Relaxed point defects in Li3Mg2NbO6 (Fddd)

Each is one defect in a periodic cell, named by the atoms that it adds and removes. Nearby atoms may have rearranged, and its site needn't be the most stable one. Unless it was free, the lattice is the bulk crystal's, which may come from another functional.

One O vacancy (Li24Mg16Nb8O47), relaxed in r2SCAN:
95
Lattice="0 -4.4012 -8.6959 5.7919 -8.8024 0 0 -22.0061 -8.6959" pbc="T T T"
Li 3.627 -29.676 -15.215
O 3.627 -27.305 -15.203
Li 0.73 -25.292 -15.191
O 0.725 -22.905 -15.213
O 5.108 -29.822 -13.812
Li 5.078 -27.515 -13.782
O 2.215 -25.425 -13.791
O 5.043 -25.181 -13.795
Li 2.179 -23.073 -13.786
O 2.137 -20.809 -13.817
Mg 5.08 -31.904 -13.715
Mg 2.182 -27.504 -13.712
Mg 3.632 -20.913 -12.36
O 3.67 -27.64 -12.269
Li 3.639 -25.277 -12.279
O 0.767 -23.203 -12.259
O 3.594 -22.979 -12.269
Li 0.733 -20.914 -12.297
O 0.698 -18.596 -12.267
Mg 0.735 -16.498 -12.34
O 5.078 -29.523 -10.857
Nb 5.082 -27.515 -10.864
O 5.081 -25.534 -10.859
O 2.196 -25.067 -10.861
Nb 2.193 -23.085 -10.861
Li 5.079 -22.934 -10.859
O 2.173 -21.091 -10.856
O 5.062 -20.734 -10.876
Li 2.176 -18.803 -10.874
Nb 5.047 -18.663 -10.888
O 2.195 -16.278 -10.859
Nb 2.171 -14.283 -10.846
O 3.658 -27.4 -9.46
O 3.598 -23.2 -9.454
O 0.704 -18.832 -9.457
O 0.767 -14.156 -9.452
Mg 3.63 -25.301 -9.38
O 0.768 -22.987 -9.443
Mg 0.732 -20.905 -9.354
Li 3.648 -20.883 -9.437
O 3.687 -18.579 -9.445
Li 0.735 -16.514 -9.442
Mg 3.63 -16.487 -9.356
O 3.593 -14.397 -9.449
Mg 0.698 -12.052 -9.393
Li 3.618 -12.087 -9.425
Li 0.745 -7.521 -9.411
Mg 5.077 -23.097 -8.005
Mg 2.18 -18.706 -8.001
Mg 5.068 -14.284 -7.989
Mg 2.192 -9.89 -7.994
Li 5.078 -27.521 -7.938
O 5.107 -25.184 -7.928
Li 2.182 -23.071 -7.932
O 5.034 -21.017 -7.9
O 2.214 -20.789 -7.907
Li 5.033 -18.717 -7.898
O 2.142 -16.628 -7.924
O 5.106 -16.36 -7.908
Li 2.17 -14.244 -7.937
O 5.041 -12.206 -7.903
O 2.211 -11.985 -7.912
O 2.137 -7.811 -7.927
Nb 3.627 -20.906 -6.501
O 3.623 -18.906 -6.505
Nb 0.729 -16.505 -6.524
Li 3.623 -16.491 -6.513
O 0.731 -14.511 -6.515
O 3.623 -14.09 -6.508
Li 0.728 -12.067 -6.515
Nb 3.62 -12.092 -6.501
O 3.626 -10.101 -6.508
O 0.727 -9.693 -6.528
Nb 0.726 -7.691 -6.51
O 0.729 -5.693 -6.496
O 5.11 -16.624 -5.116
Li 5.058 -14.299 -5.09
O 2.212 -12.213 -5.099
O 5.037 -11.984 -5.083
Li 2.18 -9.868 -5.077
O 2.145 -7.584 -5.11
Mg 5.079 -18.701 -5.018
Mg 2.172 -14.309 -5.027
Mg 3.633 -7.709 -3.668
O 3.635 -14.493 -3.596
Li 3.616 -12.006 -3.596
O 0.768 -10.005 -3.565
O 3.598 -9.787 -3.568
Li 0.719 -7.682 -3.577
Mg 0.752 -3.286 -3.639
O 0.712 -5.375 -3.531
Li 5.076 -9.763 -2.158
O 2.193 -7.888 -2.175
Li 2.223 -5.603 -2.2
O 5.13 -12.319 -2.106
